Relaxed structures: amorphous Al64Y19La17 oxynitride with 50% N

A learned potential made each cell by melting and quenching, and DFT then relaxed it at 0 K.

A cell of the glass, with its volume free (Al29La8N27O27Y8), relaxed in r2SCAN+rVV10:
99
Lattice="11.0111 0 0 0 11.0111 0 0 0 11.0111" pbc="T T T"
N 6.5 9.733 0.029
La 0.362 1.094 0.327
Al 3.034 3.528 0.281
O 5.341 6.034 0.408
La 1.182 6.202 0.437
Al 8.797 3.333 0.612
Y 8.281 0.203 0.671
O 1.37 3.962 0.881
Al 5.315 2.53 1.007
N 7.015 3.02 1.085
N 4.872 0.713 1.176
N 2.422 9.752 1.221
O 9.423 4.878 1.364
Al 3.559 8.151 1.36
Al 9.339 6.691 1.606
N 9.656 2.066 1.665
Al 5.851 10.091 1.723
O 4.157 3.736 1.799
O 10.071 10.361 1.76
Al 3.249 0.228 1.94
Al 4.561 5.517 1.973
N 3.05 6.524 2.105
O 7.702 7.116 2.077
O 1.864 1.397 2.282
N 10.883 7.207 2.441
N 4.91 8.735 2.475
Y 0.686 9.269 2.6
La 0.148 3.445 2.912
La 7.495 4.534 2.912
N 7.168 10.721 2.859
O 5.575 5.673 3.473
Y 9.349 0.249 3.727
N 3.619 0.015 3.772
Y 6.925 8.322 3.835
La 5.775 1.24 3.898
Al 2.656 6.437 3.889
Al 2.025 0.897 4.013
Al 3.965 9.24 4.027
N 1.271 5.235 4.149
O 9.356 5.397 4.066
Al 10.86 6.397 4.102
O 2.457 8.202 4.371
N 0.601 10.753 4.409
N 7.204 3.102 4.792
O 8.677 9.422 4.78
O 9.993 2.145 4.994
O 3.691 5.485 5.132
N 2.311 2.344 5.166
Al 2.318 4.25 5.329
Al 5.511 5.536 5.319
O 5.137 8.828 5.265
Al 8.829 5.96 5.687
N 7.11 6.731 5.777
Al 8.752 3.017 5.912
N 10.503 7.089 5.864
Y 1.05 9.273 5.959
Al 3.442 1.253 6.347
N 5.256 1.431 6.441
Al 6.299 2.975 6.382
Y 0.454 1.467 6.51
O 2.773 10.555 6.596
N 9.42 4.58 6.749
O 1.583 4.734 6.854
La 8.613 8.939 6.928
N 5.849 4.621 7.013
Al 0.059 5.663 6.961
O 10.591 10.523 7.121
N 7.874 2.044 7.333
La 4.644 9.011 7.502
Al 6.627 6.251 7.592
O 6.651 10.042 7.592
Al 6.542 0.776 7.665
O 2.599 1.883 7.797
N 10.789 2.572 8.328
Al 9.777 4.162 8.551
O 8.085 6.762 8.571
O 10.254 8.51 8.705
Al 9.113 1.801 8.825
Y 1.659 3.747 8.77
N 5.4 7.007 8.754
N 10.928 5.609 8.89
Al 10.648 10.211 8.91
Al 2.583 0.8 9.168
Al 9.726 6.959 9.274
O 6.262 1.168 9.378
La 6.372 3.654 9.41
N 1.317 10.524 9.508
O 3.902 10.622 9.563
N 9.433 0.27 9.77
N 8.681 3.406 9.806
Al 4.182 6.42 10.004
O 3.03 5.006 10.13
Al 5.395 0.068 10.419
O 2.28 2.104 10.356
Al 2.537 9.504 10.391
O 4.576 2.951 10.495
N 3.101 7.796 10.527
Y 6.957 7.557 10.755
O 9.283 7.219 10.938

A cell of the glass, with its volume free (Al29La7N27O27Y9), relaxed in r2SCAN+rVV10:
99
Lattice="10.9725 0 0 0 10.9725 0 0 0 10.9725" pbc="T T T"
Al 9.837 3.762 0.123
Y 2.287 3.923 0.084
O 10.954 7.198 0.157
O 2.374 9.601 0.326
O 5.058 0.134 0.419
O 4.686 8.233 0.443
N 0.359 0.411 0.734
N 5.674 3.078 0.682
Al 6.742 10.614 0.697
N 7.909 1.064 0.811
O 0.265 4.103 1.074
O 3.152 5.642 1.08
O 6.977 6.776 1.141
Al 4.3 1.716 1.163
O 8.465 3.782 1.279
Al 7.15 2.571 1.597
Al 1.238 9.754 1.717
N 2.683 2.547 1.814
O 10.348 9.082 1.777
Al 0.077 7.439 1.899
Al 1.325 1.321 2.021
O 7.064 9.861 2.227
N 1.833 7.934 2.428
Y 3.947 7.03 2.502
La 9.315 0.008 2.723
O 4.455 0.816 2.725
Y 10.425 4.257 3.069
N 10.179 6.475 3.13
La 8.057 7.304 3.186
N 1.478 10.801 3.215
O 6.498 2.786 3.283
O 0.643 2.225 3.495
Al 2.308 3.241 3.532
O 5.274 8.501 3.795
Al 6.41 9.916 3.864
Al 5.13 1.84 3.961
O 8.863 3.419 4.278
N 1.325 4.638 4.298
O 8.008 9.367 4.409
O 7.001 5.617 4.544
O 3.743 6.138 4.526
Y 1.061 6.925 4.467
La 3.427 10.225 4.503
Al 0.695 0.758 4.634
Al 7.184 3.842 4.568
N 3.774 2.935 4.73
N 5.676 0.29 4.909
N 9.921 0.457 5.068
Al 3.646 4.677 5.602
Y 5.47 7.086 5.61
O 10.596 8.398 5.699
Y 9.165 2.297 6.05
N 1.867 0.782 6.078
N 6.892 2.78 6.12
Al 0.83 4.55 6.1
Y 9.025 9.731 6.269
Al 3.007 2.267 6.407
Al 6.083 1.079 6.481
O 4.351 8.817 6.481
N 1.159 6.338 6.625
O 7.287 7.998 6.737
N 2.437 3.984 6.918
N 10.241 4.002 6.946
N 5.12 5.148 6.875
Al 0.321 7.822 7.212
Al 5.689 3.457 7.326
O 7.241 0.117 7.471
N 4.564 1.811 7.485
La 8.264 6.054 7.605
O 1.532 9.172 7.582
Al 0.991 10.931 7.561
Al 3.247 8.721 7.851
Al 2.165 5.561 7.961
Y 6.189 9.23 8.217
N 3.318 6.984 8.477
N 10 7.551 8.512
Al 4.819 5.924 8.593
N 10.302 10.899 8.552
Al 10.653 3.944 8.698
Al 3.61 0.844 8.845
O 1.816 0.886 8.866
O 6.499 3.362 8.961
N 4.075 9.997 8.972
N 6.347 6.707 9.314
N 1.025 5.155 9.377
La 8.189 1.423 9.458
O 4.158 4.596 9.602
Al 10.526 6.245 9.727
N 10.329 2.518 9.814
N 9.184 4.979 9.781
Al 0.343 0.97 9.937
Al 5.027 3.126 9.977
La 9.724 9.237 10.239
O 3.708 1.975 10.255
N 7.218 9.423 10.297
La 2.405 7.251 10.664
Y 7.061 5.005 10.827
Al 6.347 7.83 10.827
Al 4.038 9.807 10.812

A cell of the glass, with its volume free (Al28La8N27O27Y9), relaxed in r2SCAN+rVV10:
99
Lattice="10.9462 0 0 0 10.9462 0 0 0 10.9462" pbc="T T T"
Y 4.629 0.692 0.159
O 1.559 8.555 0.223
Al 0.447 7.119 0.459
Y 10.55 2.966 0.722
La 2.98 4.008 0.652
La 0.091 10.348 1.232
N 7.816 2.839 1.331
O 9.94 7.873 1.266
Y 7.743 9.034 1.281
Al 8.279 0.972 1.367
O 9.879 5.132 1.369
O 4.192 5.759 1.37
Y 6.118 4.993 1.603
La 3.474 7.901 1.553
O 1.47 6.34 1.708
N 6.551 0.31 1.758
N 4.785 2.958 1.921
O 3.508 10.829 1.853
N 1.536 2.457 2.016
N 7.563 6.704 2.126
Al 6.347 2.097 2.282
Al 9.394 6.491 2.431
N 9.643 0.95 2.567
Al 2.368 0.852 2.795
N 5.139 8.386 3.079
Al 1.311 6.247 3.495
N 1.161 10.543 3.451
Al 6.67 7.485 3.604
O 7.854 8.849 3.695
La 5.229 10.601 3.739
Al 1.482 2.95 3.809
Al 4.505 2.937 3.782
O 10.522 6.629 3.799
La 8.857 2.945 3.952
Al 10.649 0.545 4.088
N 6.29 2.35 4.201
O 1.548 4.648 4.223
N 3.107 1.824 4.272
O 8.14 5.033 4.548
N 2.515 7.208 4.526
Al 4.25 7.843 4.654
N 0.092 2.277 4.819
O 4.37 4.31 4.877
N 5.757 6.837 5.209
Al 8.253 9.657 5.2
N 9.824 10.548 5.45
O 6.901 10.752 5.5
La 1.426 9.367 5.611
O 4.012 9.362 5.582
Y 6.37 4.554 5.725
Al 6.602 1.493 5.921
La 9.587 6.164 5.94
Al 3.233 1.651 6.119
La 2.86 5.321 6.184
O 8.015 8.301 6.411
N 8.179 2.374 6.482
Al 0.449 2.816 6.535
Al 6.499 7.446 6.742
Al 9.308 0.784 6.769
O 2.385 0.321 6.95
N 4.956 1.391 6.881
O 2.231 2.984 6.856
O 10.858 7.765 6.926
N 10.62 4.392 7.254
O 7.127 6.002 7.574
O 5.755 3.814 7.723
Y 4.282 10.252 7.658
N 10.609 1.673 7.833
Al 9.259 3.098 7.886
O 5.417 8.186 7.961
N 8.557 10.88 8.203
N 2.444 8.224 8.331
O 4.238 5.752 8.426
Y 9.023 8.792 8.377
Al 5.277 2.335 8.471
Al 0.667 7.756 8.494
Al 5.936 5.214 8.736
Al 3.936 7.385 8.836
Y 1.83 1.711 8.95
Al 10.854 4.708 9.11
N 0.104 9.564 9.114
Al 10.116 0.3 9.321
Al 7.409 0.291 9.559
O 6.722 1.998 9.577
N 9.199 3.807 9.634
Al 1.871 9.466 9.638
N 5.761 10.455 9.563
O 3.942 2.404 9.675
N 10.875 6.501 9.68
Al 6.028 8.678 9.657
O 2.927 10.825 9.72
O 1.113 3.746 10.013
N 7.67 8.108 10.105
N 6.605 4.89 10.396
O 4.581 7.931 10.377
O 0.323 1.117 10.494
Al 7.58 3.312 10.45
Y 8.56 6.11 10.617
N 8.792 0.022 10.85

A cell of the glass, with its volume free (Al29La8N27O27Y8), relaxed in r2SCAN+rVV10:
99
Lattice="10.9458 0 0 0 10.9458 0 0 0 10.9458" pbc="T T T"
Al 5.42 5.697 0.049
O 10.203 1.991 0.094
Al 6.817 0.811 0.321
Al 5.349 2.77 0.308
N 9.614 4.768 0.324
N 4.016 6.861 0.311
N 0.809 7.079 0.497
Al 3.596 0.19 0.568
Al 7.822 4.142 0.936
N 7.031 8.385 0.896
N 1.96 0.894 0.989
Al 10.217 6.327 1.123
Al 10.085 3.289 1.329
Al 2.455 6.492 1.289
N 6.554 5.298 1.393
O 9.539 9.878 1.37
La 0.973 9.592 1.743
N 2.438 4.757 1.841
Y 4.699 8.424 1.81
Al 7.238 6.869 2.019
Al 7.867 9.675 1.955
N 6.998 0.364 2.11
N 5.071 2.61 2.093
O 4.147 10.545 2.159
Al 1.541 1.659 2.559
O 0.215 2.85 2.603
N 8.57 3.414 2.559
N 9.077 6.555 2.571
O 2.648 7.738 2.575
Al 5.282 0.828 2.719
Al 3.783 3.807 2.698
N 5.98 7.404 3.348
O 0.696 0.376 3.42
O 2.666 2.573 3.511
La 9.296 1.092 3.593
Al 8.817 4.98 3.578
O 8.217 9.286 3.675
Y 6.525 3.125 3.805
Y 1.221 4.486 3.879
O 0.522 8.748 3.946
Al 2.023 7.802 4.228
N 4.496 4.484 4.323
O 5.179 1.236 4.488
Al 5.465 6.039 4.484
Y 9.686 7.722 4.506
Al 6.822 8.523 4.511
O 7.182 5.127 4.563
O 3.029 9.056 4.908
N 9.787 5.309 5.11
N 1.5 6.393 5.206
N 7.741 1.584 5.305
Y 3.62 2.563 5.52
N 5.904 9.632 5.675
La 1.208 10.471 5.672
Al 6.262 0.536 5.791
O 1.77 3.716 5.803
N 7.713 7.535 5.837
O 10.444 1.212 5.915
O 4.692 6.962 5.897
Al 8.122 5.75 5.99
Al 4.302 8.749 6.045
Al 0.14 5.875 6.384
O 2.474 1.118 6.646
Y 3.119 5.52 6.603
Al 8.87 1.06 6.715
O 10.145 7.302 6.994
Al 7.087 8.862 6.95
N 8.457 10.205 7.229
Y 0.593 2.671 7.365
O 4.211 3.704 7.365
O 7.834 4.919 7.474
N 5.997 1.008 7.617
O 3.547 9.168 7.618
O 0.377 9.531 7.641
Al 9.688 8.888 7.784
N 0.483 4.954 7.988
O 9.161 2.12 8.207
La 6.268 3.381 8.233
La 3.749 0.499 8.496
O 2.95 6.472 8.562
Al 7.116 10.736 8.554
N 6.422 9.017 8.689
La 9.448 5.677 8.986
Y 4.528 7.892 9.241
N 1.698 2.218 9.266
La 1.378 8.294 9.27
N 9.232 8.277 9.556
O 6.419 6.514 9.722
Al 8.791 1.865 9.923
La 2.307 4.425 9.901
Al 7.361 8.067 10.01
N 8.098 0.149 10.104
O 4.782 4.135 10.291
O 0.226 10.427 10.284
Al 0.855 1.183 10.503
O 3.259 9.654 10.498
Al 9.484 9.898 10.519
N 5.028 1.03 10.66
N 7.291 2.73 10.738

A cell of the glass, with its volume free (Al29La7N27O27Y9), relaxed in r2SCAN+rVV10:
99
Lattice="10.9084 0 0 0 10.9084 0 0 0 10.9084" pbc="T T T"
Al 1.031 0.72 0.357
La 3.153 3.264 0.387
Al 5.879 5.875 0.504
O 9.291 9.126 0.635
Al 5.935 10.261 0.707
O 6.509 4.182 0.756
N 10.903 6.382 0.783
O 4.22 10.428 0.766
N 9.348 4.08 0.922
O 10.199 0.758 1.032
Al 7.995 7.843 1.037
O 6.884 0.701 1.436
O 1.615 1.922 1.687
N 6.508 8.827 1.659
Al 10.412 10.008 1.838
N 1.406 10.211 1.761
Y 1.829 7.105 1.932
Al 9.728 5.567 2.028
Al 3.214 10.023 2.098
Y 10.52 2.675 2.307
Y 6.774 2.787 2.378
N 5.461 6.136 2.392
N 8.54 6.901 2.612
N 2.382 5.213 2.832
Al 5.406 7.926 2.808
O 3.671 8.484 2.84
O 4.561 3.112 2.943
Al 1.779 0.83 3.113
Al 4.152 4.935 3.188
Al 7.122 5.885 3.166
O 8.739 2.085 3.532
N 10.282 4.583 3.527
N 9.73 9.7 3.475
La 7.339 10.377 3.532
N 3.491 0.164 3.625
Al 9.615 7.869 3.819
O 0.421 7.119 3.937
N 7.263 4.351 3.982
Al 0.97 5.24 4.086
N 0.721 1.747 4.212
Al 4.23 1.818 4.261
Al 8.92 3.749 4.397
Al 4.002 9.353 4.512
N 5.779 8.561 4.59
O 5.906 1.448 4.775
O 4.38 5.252 4.915
La 9.939 0.646 5.247
O 8.904 7.799 5.411
N 3.243 2.543 5.618
Al 1.337 2.625 5.704
N 1.379 4.633 5.811
N 3.017 8.567 5.799
Al 3.222 4.346 5.932
N 7.797 10.525 5.907
Al 7.26 8.237 5.962
O 8.881 3.379 6.093
La 6.387 4.073 6.176
La 0.669 7.922 6.286
Al 6.336 0.654 6.37
O 6.664 6.526 6.479
Y 4.503 6.918 6.495
O 10.486 9.833 7.1
Al 3.558 9.562 7.221
N 0.478 1.881 7.257
N 4.993 10.714 7.297
Al 8.68 9.98 7.45
O 6.82 1.974 7.48
N 3.972 4.88 7.496
O 2.144 10.384 7.85
N 7.474 8.673 7.876
La 3.376 1.783 8.015
O 10.287 6.828 7.985
Y 9.234 2.668 8.056
Y 0.933 5.04 8.063
Al 0.474 0.192 8.178
Y 8.026 6.454 8.413
O 1.956 6.93 8.408
O 9.194 0.437 8.524
Al 5.906 9.471 8.5
N 4.305 8.451 8.601
N 6.867 4.477 8.736
Al 4.929 4.651 9.037
Al 6.453 2.657 9.09
O 9.719 4.561 9.189
N 4.741 2.846 9.572
Al 3.373 7.097 9.554
La 0.044 7.97 9.943
O 0.465 10.353 9.883
O 7.945 2.415 10.033
Y 2.888 10.019 9.977
O 6.481 10.344 9.957
N 2.294 1.304 10.084
O 1.33 4.272 10.106
N 4.368 5.793 10.372
Y 8.476 0.341 10.583
Al 7.96 4.362 10.551
Al 10.674 4.768 10.732
N 7.575 6.498 10.714
O 2.392 8.008 10.806

A cell of the glass, with its volume free (Al29La8N27O27Y8), relaxed in r2SCAN+rVV10:
99
Lattice="11.0265 0 0 0 11.0265 0 0 0 11.0265" pbc="T T T"
Al 5.994 7.434 0.152
La 0.98 3.919 0.262
O 8.291 3.795 0.403
N 5.397 0.995 0.781
N 9.527 9.585 0.895
O 0.561 1.017 1.095
La 2.903 8.12 1.147
O 8.578 1.152 1.191
Al 10.053 0.234 1.347
O 9.138 6.474 1.294
Al 10.847 6.948 1.332
Y 7.149 10.114 1.284
O 4.832 4.462 1.639
N 5.739 8.276 1.829
Al 8.545 2.787 1.871
Y 2.623 1.213 1.981
O 0.376 5.423 2.129
Al 5.762 1.495 2.454
O 2.126 3.476 2.533
O 2.763 10.075 2.534
Al 9.793 9.041 2.621
Al 3.426 4.701 2.708
N 6.944 2.913 2.9
N 10.095 2.974 2.86
Al 5.974 4.469 3.039
N 2.938 6.404 2.998
N 0.135 7.877 2.986
Al 0.517 3.973 3.166
O 10.194 10.77 3.199
O 4.261 1.698 3.446
Al 6.531 7.692 3.413
N 8.279 8.447 3.44
N 6.592 0.19 3.514
La 9.122 6.158 3.676
Al 1.286 6.629 3.752
Y 4.668 10.063 3.752
Al 10.237 1.453 3.915
N 6.743 5.868 3.873
O 4.476 4.256 4.171
O 0.916 1.353 4.494
Al 7.131 1.777 4.495
O 0.58 5.004 4.632
La 1.29 9.874 4.784
N 5.587 8.388 4.932
N 8.788 1.331 4.991
Al 4.321 2.626 4.998
Y 8.096 10.05 4.951
La 4.121 6.515 5.309
O 1.78 7.408 5.286
O 3.384 10.791 5.282
N 5.987 2.451 5.842
O 2.882 2.853 6.001
Al 10.589 4.437 5.999
Y 7.037 4.691 5.99
Al 1.324 1.976 6.112
N 9.1 5.376 6.068
Al 9.482 1.329 6.644
O 10.47 10.868 6.639
N 10.79 2.815 6.715
Al 6.3 8.188 6.663
N 7.99 8.852 6.833
Al 1.713 7.608 7.07
N 6.274 6.397 7.153
N 1.819 9.386 7.154
Y 3.641 10.69 7.394
O 3.154 6.691 7.543
O 1.788 1.016 7.564
Al 6.423 2.125 7.682
O 0.315 6.853 7.8
Y 9.068 7.004 7.773
O 5.334 9.225 7.78
N 8.103 1.278 7.908
Al 0.671 10.57 7.906
O 6.95 3.867 8.283
La 2.897 3.11 8.525
Y 7.995 10.068 8.646
Al 6.192 5.517 8.734
N 4.972 1.723 8.787
La 9.336 3.204 8.971
O 4.605 4.793 9.136
Al 3.463 6.185 9.244
O 9.382 8.549 9.245
Al 0.473 6.344 9.524
Al 4.929 8.984 9.478
O 0.308 2.468 9.709
N 9.904 5.398 9.687
N 0.263 10.579 9.661
N 1.974 5.237 9.758
O 3.818 10.275 9.784
Al 4.308 0.847 10.317
N 4.324 7.457 10.268
O 6.534 9.14 10.3
Al 1.055 0.993 10.369
N 6.89 6.012 10.374
Al 10.561 9.086 10.44
N 2.736 1.79 10.73
La 5.882 3.414 10.809
Al 8.568 5.568 10.942
N 0.661 7.631 10.901
